Relaxed structures: amorphous As31Ge6Te56S7

A learned potential made each cell by melting and quenching, and DFT then relaxed it at 0 K.

A cell of the glass, with its volume free (As30Ge6S7Te55), relaxed in r2SCAN+rVV10:
98
Lattice="14.6312 0 0 0 14.6312 0 0 0 14.6312" pbc="T T T"
Te 5.149 0.72 0.07
As 1.574 3.075 0.253
Te 1.873 12.146 0.272
As 2.96 5.152 0.376
Te 0.958 9.454 0.447
As 11.001 3.658 0.712
S 12.968 11.436 0.875
As 10.823 1.219 1.01
Te 0.454 6.204 0.982
Te 12.254 7.435 1.442
S 8.132 10.145 1.5
Te 7.566 14.255 1.729
Te 4.374 8.152 2.044
As 11.129 12.206 1.978
As 12.873 0.648 2.278
Te 6.406 3.968 2.322
Te 2.729 2.265 2.511
As 10.1 9.959 2.627
As 9.08 1.589 2.785
As 3.433 4.851 2.781
As 13.563 2.99 2.871
As 2.091 8.26 3.426
As 1.149 5.972 3.535
Te 5.041 11.846 3.453
As 11.591 6.368 3.654
Te 8.993 6.979 3.706
Te 14.143 9.798 3.744
As 5.879 14.379 3.785
As 9.797 14.256 4.139
Te 11.514 3.509 4.455
Te 12.338 11.804 4.634
Te 0.681 2.484 4.806
Ge 6.213 4.037 4.86
Te 1.455 13.29 5.027
Te 9.705 10.844 5.127
Te 6.499 10.327 5.194
Te 5.102 6.455 5.379
Te 11.718 0.806 5.632
As 2.994 9.143 5.596
Ge 1.102 10.767 5.617
Te 12.595 7.673 5.735
Te 7.658 14.289 5.707
Te 4.366 2.428 5.833
Ge 8.75 6.127 6.141
S 8.067 3.961 6.16
Te 3.094 5.138 6.792
Te 13.664 3.304 7.105
Te 4.47 13.451 7.154
As 0.025 13.619 7.256
Te 11.048 5.998 7.384
Te 6.954 7.57 7.437
Te 1.868 7.739 7.47
As 5.226 10.936 7.589
As 14.336 11.127 7.627
As 10.037 1.071 7.714
Te 10.689 13.175 8.225
Te 1.376 2.421 8.428
S 6.975 11.574 8.85
Te 5.207 2.559 8.962
As 1.66 13.74 9.165
Ge 5.596 14.609 9.233
S 7.813 0.371 9.435
Te 1.702 11.073 9.363
As 11.363 2.098 9.596
Te 8.901 8.387 9.556
Te 9.49 3.971 9.743
Te 0.178 5.953 9.859
Te 12.54 7.972 10.119
Te 10.949 10.359 10.276
As 9.124 13.382 10.329
Te 4.941 8.867 10.531
As 7.243 10.16 10.628
Te 14.078 14.419 10.553
Te 0.62 3.388 10.924
Te 3.833 5.352 11.104
S 4.643 13.735 11.117
As 6.148 6.655 11.296
Te 6.547 2.639 11.538
Te 10.528 0.575 11.645
Te 13.685 11.836 11.628
Te 1.405 7.232 12.091
Ge 10.035 4.508 12.225
S 9.702 6.727 12.459
Te 13.573 8.657 12.662
As 6.267 13.9 12.684
Te 2.962 1.672 12.99
Te 12.339 3.627 13.029
As 4.704 3.706 13.064
As 3.47 10.964 13.186
Te 5.937 11.5 13.792
Ge 12.564 12.867 13.807
Te 6.152 6.686 13.939
Te 9.963 12.781 14.014
Te 9.251 9.46 14.077
Te 8.599 3.454 14.162
As 3.329 8.647 14.217
Te 13.881 0.503 14.439
As 8.773 6.863 14.494

A cell of the glass, with its volume free (As32Ge6S7Te57), relaxed in r2SCAN+rVV10:
102
Lattice="14.9193 0 0 0 14.9193 0 0 0 14.9193" pbc="T T T"
As 9.11 0.283 0.144
As 5.466 14.812 0.142
S 2.382 9.951 0.265
As 12.493 5.724 0.426
Te 2.887 14.291 0.506
As 4.49 9.256 0.583
As 1.277 8 0.756
Te 14.392 11.475 1.056
Te 6.204 4.564 1.298
Te 10.945 4.028 1.637
Ge 3.788 5.494 1.595
Ge 8.871 9.548 1.554
S 9.737 7.444 1.699
As 5.25 11.102 2.057
Te 11.865 0.064 2.159
Te 2.668 3.233 2.187
Te 14.607 0.407 2.375
Te 6.326 1.085 2.364
Te 10.625 11.334 2.416
Te 8.273 13.96 2.38
Te 0.143 4.232 2.646
Te 13.026 8.145 2.817
As 0.35 12.894 3.139
Te 6.892 9.379 3.252
Te 3.325 7.331 3.46
S 3.661 11.183 3.668
As 4.428 13.348 3.767
As 12.551 5.876 4.112
As 13.092 12.906 4.392
Te 8.205 6.521 4.578
Te 14.812 9.354 4.591
As 10.911 9.883 4.653
Te 12.313 2.634 5.175
Ge 0.645 4.672 5.167
Te 2.823 14.717 5.37
Te 10.191 14.506 5.502
Te 6.005 2.424 5.639
Te 3.036 5.58 5.552
As 10.552 6.111 5.687
As 12.957 10.847 5.776
As 9 11.031 5.842
Te 6.226 13.155 5.753
S 13.929 6.08 5.89
S 13.987 14.208 6.001
As 10.307 3.735 6.44
Te 5.24 8.639 6.607
Te 2.034 10.739 6.624
As 4.973 0.285 6.835
As 12.249 0.508 6.804
Te 1.086 2.668 6.808
As 7.405 7.167 7.044
As 10.233 12.596 7.312
Ge 8.838 9.13 7.427
Te 11.303 8.218 7.686
Te 6.956 3.341 8.037
As 11.619 4.749 8.308
As 0.132 4.068 8.811
Te 8.192 13.438 8.843
Ge 0.901 10.549 8.894
As 4.79 4.468 9.025
Te 2.381 6.953 9.007
Ge 5.355 9.657 9.011
As 3.966 11.808 8.958
Te 1.437 14.278 9.303
Te 9.34 0.971 9.444
Te 11.742 10.53 9.384
Te 14.863 8.188 9.496
Te 3.615 2.178 9.606
Te 12.865 2.832 9.609
Te 14.161 12.467 9.556
Te 7.855 9.863 9.758
Te 9.654 5.271 9.989
S 2.53 10.905 10.441
As 1.537 3.315 10.753
Te 4.266 7.942 10.776
Te 5.268 13.284 10.807
Te 11.433 14.724 10.87
Te 11.804 6.658 11.113
Te 5.866 5.095 11.377
Te 0.247 1.132 11.625
As 3.03 14.552 11.577
Te 11.237 9.239 11.816
As 9.912 12.757 11.765
Te 6.869 2.526 12.037
As 0.228 5.838 12.461
Te 12.9 4.26 13.101
Te 7.941 13.944 13.099
As 2.629 12.721 13.32
As 8.924 5.903 13.37
Te 4.586 1.74 13.46
Te 14.575 8.161 13.586
Te 5.647 10.708 13.58
Te 14.898 12.853 13.636
Te 11.434 12.233 13.837
Te 8.25 9.753 13.88
S 1.448 4.861 14.08
Te 14.326 2.178 14.244
Te 9.139 3.494 14.402
As 2.911 6.56 14.419
As 11.493 14.809 14.498
Te 6.799 6.804 14.633
As 10.664 7.281 14.568

A cell of the glass, with its volume free (As30Ge6S7Te55), relaxed in r2SCAN+rVV10:
98
Lattice="14.8175 0 0 0 14.8175 0 0 0 14.8175" pbc="T T T"
As 14.176 4.618 -0.001
Ge 5.094 6.501 0.037
As 5.517 0.423 0.817
Te 8.029 4.388 0.797
Te 2.681 7.068 0.871
As 10.965 9.059 1.183
As 12.099 11.336 1.181
As 4.978 12.946 1.695
Te 14.648 2.804 1.921
Te 12.944 7.528 2.09
Te 7.428 12.145 2.122
Te 1.249 10.253 2.223
Te 0.21 13.416 2.219
Te 6.287 7.109 2.271
Te 12.705 0.253 2.358
As 4.109 8.694 2.413
Te 7.342 0.58 2.717
As 13.663 11.264 3.105
Te 11.092 12.825 3.136
Te 7.015 3.364 3.237
Te 10.796 3.292 3.256
Te 9.46 9.2 3.312
As 13.243 4.17 3.739
As 1.281 6.736 3.762
Te 2.352 1.188 4.472
S 2.406 4.906 4.507
As 12.206 7.034 4.583
As 11.705 9.48 4.626
As 3.101 8.19 4.672
Te 6.351 10.685 4.733
As 4.262 6.058 5.203
As 4.611 0.085 5.352
As 8.99 1.271 5.539
Te 1.597 12.202 5.617
Te 14.526 7.586 5.732
Te 14.052 2.726 5.78
As 10.113 3.481 5.794
Te 8.393 6.667 5.916
Te 5.61 2.425 6.073
Te 7.103 13.023 6.196
Te 11.053 14.664 6.305
As 1.366 14.685 6.511
Te 13.863 11.676 6.563
Te 10.842 10.452 6.916
Te 5.273 9.226 6.99
As 11.858 2.216 7.101
As 7.877 8.976 7.085
As 7.324 4.88 7.533
As 3.59 0.032 7.644
Ge 3.673 6.005 7.644
Te 7.5 1.173 7.736
Te 2.833 3.537 8.13
Te 12.063 6.549 8.202
As 3.744 12.468 8.241
Te 1.85 7.776 8.401
As 7.721 11.892 8.536
Ge 11.995 9.103 8.94
Te 0.332 4.193 8.995
S 8.974 4.301 8.986
Te 14.387 10.3 8.963
Te 13.325 0.028 9.245
Te 5.776 6.08 9.285
Ge 9.925 6.228 9.644
Te 8.18 8.28 9.757
Te 9.12 13.697 9.88
Te 11.701 12.573 9.976
Te 5.674 12.666 10.018
Te 3.459 9.162 10.188
Te 1.487 0.622 10.481
Te 2.316 12.802 10.496
S 12.278 3.398 10.84
As 11.628 1.203 10.967
Te 10.286 9.891 11.085
Ge 0.783 4.875 11.487
As 14.755 8.336 11.529
Te 3.467 2.332 11.618
S 2.725 5.955 11.93
S 10.205 6.185 11.868
S 13.941 6.31 12.027
Te 8.689 2.429 12.079
Ge 10.726 4.048 12.349
As 2.335 8.147 12.377
Te 8.137 11.342 12.561
Te 5.931 7.98 12.873
As 0.076 3.033 13.027
Te 12.482 0.687 13.41
Te 13.591 9.649 13.531
Te 10.342 13.764 13.618
S 6.841 14.79 13.815
Te 2.639 13.852 14.023
Te 2.391 2.677 14.177
Te 5.714 4.061 14.185
As 8.798 0.984 14.33
Te 4.416 11.677 14.278
As 1.084 10.581 14.443
As 0.231 12.894 14.383
Te 7.182 9.827 14.675
Te 11.53 4.546 14.789

A cell of the glass, with its volume free (As32Ge6S7Te57), relaxed in r2SCAN+rVV10:
102
Lattice="14.9445 0 0 0 14.9445 0 0 0 14.9445" pbc="T T T"
As 7.429 0.69 0.306
Te 12.257 12.42 0.433
Te 5.212 2.116 0.558
As 14.321 5.387 0.581
Te 0.285 9.945 1.001
S 6.461 10.666 1.339
Te 9.523 8.337 1.443
Te 9.4 1.792 1.589
Te 7.419 5.312 1.613
Te 13.117 14.712 1.655
Te 1.127 2.238 1.783
Te 2.678 13.32 1.759
As 6.617 13.903 1.934
As 6.474 7.701 2.206
Te 2.725 9.876 2.299
As 5.38 3.882 2.477
Te 3.812 7.17 2.529
Te 8.902 12.988 2.84
As 3.063 0.743 2.887
Te 0.041 6.516 2.869
Te 12.276 3.534 2.961
As 9.408 0.38 3.863
Te 12.336 10.62 3.921
Te 11.048 7.17 4.116
As 1.144 3.266 4.21
As 10.204 4.644 4.157
Te 11.966 14.596 4.161
S 0.191 13.117 4.435
As 14.063 4.679 4.477
Te 6.742 2.922 4.555
Te 4.95 10.447 4.847
Ge 1.665 14.826 4.803
Te 5.691 0.404 5.08
Te 8.363 10.386 5.19
As 4.569 7.785 5.257
As 1.378 11.408 5.325
S 0.285 1.555 5.421
Te 14.347 9.571 5.468
S 2.384 8.103 5.737
Te 3.998 4.673 6.03
S 7.713 6.155 6.035
As 10.853 10.665 6.075
As 1.805 6.067 6.577
As 11.859 6.937 6.628
Te 11.061 4.452 6.718
Ge 7.986 8.291 6.77
Te 10.458 13.183 6.832
Te 3.217 14.084 6.781
Te 12.344 1.156 7.546
As 5.14 10.989 7.459
As 1.44 12.295 7.653
Te 7.027 14.204 7.754
Te 8.236 2.567 7.904
Te 5.69 8.48 8.045
As 12.816 13.529 8.049
Ge 7.532 5.087 8.056
Te 10.105 8.182 8.399
As 2.897 10.469 8.436
As 5.891 1.551 8.475
Te 4.989 4.827 8.799
Te 14.546 7.627 8.974
Te 2.237 6.606 9.118
Te 14.047 3.053 9.16
As 9.859 11.892 9.579
Ge 9.108 6.081 9.733
S 0.18 14.639 9.81
Te 11.287 4.604 9.968
Te 14.479 10.186 9.982
As 11.923 13.07 10.386
Te 7.952 13.482 10.439
S 3.52 13.708 10.42
As 11.209 0.499 10.514
As 3.383 11.416 10.738
Ge 13.624 1.056 10.82
Te 5.959 10.819 11.011
Te 5.847 1.282 11.185
Te 2.651 3.174 11.458
Te 4.317 8.478 11.522
Te 9.909 9.902 11.503
Ge 1.631 14.221 11.492
Te 7.901 7.361 11.643
Te 0.149 4.323 11.74
Te 5.961 5.278 11.823
Te 7.729 3.092 12.034
As 0.831 6.826 12.164
As 13.36 7.374 12.419
As 13.614 9.835 12.483
Te 11.441 4.033 12.715
Te 10.682 0.828 13.132
As 1.958 1.143 13.06
Te 0.315 12.754 13.247
Te 14.295 1.258 13.375
As 0.967 10.202 13.381
Te 9.972 13.211 13.894
Te 3.956 9.037 14.197
Te 10.222 10.112 14.406
Te 4.126 13.278 14.37
Te 10.64 6.096 14.546
Te 1.636 6.371 14.6
As 12.936 7.353 14.869
As 6.487 8.828 14.94
As 6.598 12.427 14.892

A cell of the glass, with its volume free (As30Ge6S7Te55), relaxed in r2SCAN+rVV10:
98
Lattice="14.7183 0 0 0 14.7183 0 0 0 14.7183" pbc="T T T"
Te 10.371 13.412 0.004
As 11.911 7.907 0.209
Te 8.598 7.642 0.79
S 2.448 11.29 1.041
As 1.838 13.525 1.116
Te 14.652 2.698 1.38
Te 12.041 10.295 1.438
Te 10.438 2.993 1.485
Te 2.927 4.6 1.454
Te 13.264 6.204 1.635
Te 7.098 13.248 1.554
Te 5.251 6.279 1.827
Te 12.71 13.531 1.797
Te 6.021 10.647 1.861
S 9.725 10.658 2.167
Te 5.207 0.238 2.682
As 1.143 8.252 2.764
As 3.726 11.467 2.898
As 12.521 2.242 2.967
Te 0.596 13.343 3.424
As 7.554 3.344 3.677
Te 1.813 5.868 3.723
As 10.511 5.31 4.017
Te 3.332 9.064 3.981
As 8.351 1.047 4.125
As 12.792 4.397 4.25
As 9.526 10.109 4.349
Te 7.185 8.89 4.368
Te 13.909 8.93 4.422
Te 1.444 1.63 4.461
Te 5.114 3.417 4.634
As 8.609 12.314 5.027
As 5.435 13.688 4.995
S 10.143 1.902 5.223
As 9.121 3.941 5.537
As 10.75 7.297 5.459
Te 11.065 13.224 5.525
Te 13.788 0.876 5.829
As 7.093 0.388 6.166
As 3.622 0.143 6.266
Te 1.996 3.693 6.313
Te 8.269 7.065 6.348
As 2.867 11.71 6.441
Te 14.447 7.258 6.618
Te 12.887 3.304 6.692
As 5.288 1.976 6.809
S 11.608 10.035 6.88
Te 0.273 11.924 7.054
As 12.025 6.445 7.459
Te 8.299 11.561 7.549
Te 5.388 8.716 7.747
Te 2.695 9.475 7.845
As 10.944 11.965 7.842
Te 4.234 13.088 8.219
As 8.015 3.261 8.489
Te 5.115 4.894 8.624
Ge 11.75 8.644 8.657
Ge 7.571 14.283 8.871
Te 12.933 0.13 9.006
Te 1.709 2.575 8.992
Te 9.38 5.425 9.165
Te 0.726 13.69 9.151
Te 9.558 1.37 9.429
Te 1.49 5.295 9.518
Ge 4.941 7.18 9.838
S 9.888 8.984 9.9
Te 13.832 9.543 9.941
S 12.931 3.924 10.002
Te 5.362 1.271 10.22
As 6.513 3.638 10.459
Te 3.09 10.456 10.665
Te 6.12 11.381 10.764
As 10.822 3.946 10.87
As 13.905 5.756 10.864
As 2.751 7.79 10.894
S 6.684 7.272 11.224
Te 8.276 13.069 11.501
Te 11.959 13.892 11.469
Ge 10.677 8.551 11.982
As 12.592 10.186 12.153
Te 2.556 13.897 12.206
Ge 6.537 0.202 12.357
Te 1.715 1.931 12.456
Te 11.056 5.983 12.645
Te 12.264 1.657 12.711
Te 0.503 4.937 13.037
As 5.854 7.944 13.223
Te 4.847 11.342 13.234
Te 3.374 6.998 13.259
Te 8.699 9.518 13.514
Te 7.832 2.149 13.56
Te 4.077 2.539 13.73
Te 14.104 8.887 13.837
As 4.632 14.062 13.805
Ge 10.223 1.22 14.292
Te 14.455 13.38 14.285
As 6.791 5.971 14.432
As 13.183 4.275 14.528

A cell of the glass, with its volume free (As32Ge6S7Te57), relaxed in r2SCAN+rVV10:
102
Lattice="14.9004 0 0 0 14.9004 0 0 0 14.9004" pbc="T T T"
Ge 5.049 11.211 0.017
S 0.384 13.634 0.215
As 4.678 0.054 0.506
Te 11.738 14.821 0.568
As 6.598 6.58 0.853
As 7.684 8.808 1.006
Te 3.029 5.128 1.061
As 0.184 8.58 1.063
Te 7.953 2.454 1.247
S 9.542 11.733 1.188
Te 11.671 3.993 1.45
Te 14.604 2.936 1.729
Te 4.271 7.477 1.741
As 12.772 7.804 1.77
As 1.615 13.81 2.096
S 5.538 10.8 2.178
Te 2.185 1.484 2.291
As 11.002 1.474 2.558
As 0.06 10.485 2.68
Te 12.323 10.192 2.866
As 7.656 13.677 2.92
As 7.16 5.646 3.108
Ge 13.353 1.328 3.339
As 5.356 12.748 3.331
Te 14.204 13.707 3.349
Te 6.834 1.219 3.515
As 9.638 6.078 3.479
Te 13.167 6.361 3.924
As 0.83 6.995 3.964
Te 4.235 3.901 4.411
Te 6.502 7.861 4.459
Te 11.17 14.119 4.531
Te 9.231 8.49 4.56
As 0.53 9.287 4.853
Te 3.129 9.588 4.86
Te 8.657 12.653 5.152
Te 9.366 4.351 5.422
As 1.77 3.935 5.488
Te 5.975 11.548 5.585
Te 13.205 2.423 5.765
S 2.479 0.236 5.89
S 1.383 6.111 5.961
As 0.406 14.405 6.422
S 12.578 11.173 6.472
As 11.29 0.903 6.587
Te 6.134 14.83 6.569
As 12.244 8.919 6.751
Ge 4.966 4.056 6.886
Te 11.449 5.368 7.137
As 3.759 13.903 7.318
Te 6.302 6.3 7.369
Te 3.569 9.812 7.644
Te 1.104 12.13 7.588
Te 6.54 2.281 7.982
Te 2.602 3.795 7.99
Te 14.508 8.428 8.084
As 14.803 0.89 8.392
As 13.579 11.709 8.442
Te 9.881 11.736 8.599
S 8.995 7.887 8.71
Ge 10.778 9.285 8.743
As 3.856 7.475 8.843
As 7.314 9.459 8.756
Te 12.679 14.293 8.765
Te 10.179 3.241 8.867
Te 13.769 5.998 9.232
Te 3.765 0.157 9.698
Te 6.829 5.294 10.049
Te 6.391 12.609 10.065
Te 9.058 0.645 10.182
Ge 1.231 0.161 10.306
Te 12.611 3.038 10.281
As 5.65 8.412 10.35
As 8.3 10.886 10.542
Te 4.326 10.747 10.747
Te 2.095 8.254 10.871
As 11.646 6.597 10.989
Te 11.968 9.181 11.076
Te 4.369 4.779 11.187
Te 1.007 2.569 11.318
Te 0.217 13.025 11.624
Te 6.672 1.377 11.997
Te 8.84 6.922 12.46
As 3.745 7.019 12.51
As 9.289 1.122 12.745
Te 12.26 1.616 12.776
Te 8.919 3.867 12.829
Te 10.723 12.478 12.853
As 3.497 0.21 13.239
Te 12.828 6.07 13.284
Te 6.528 9.475 13.635
As 1.919 13.008 13.629
Te 1.671 5.897 13.668
Ge 11.398 3.927 13.754
Te 14.143 9.813 13.88
Te 6.153 13.332 13.862
Te 1.766 2.004 13.962
Te 2.531 10.505 14.443
Te 5.592 2.412 14.601
Te 9.893 7.809 14.847
As 11.105 10.662 14.817
As 9.389 13.658 14.787
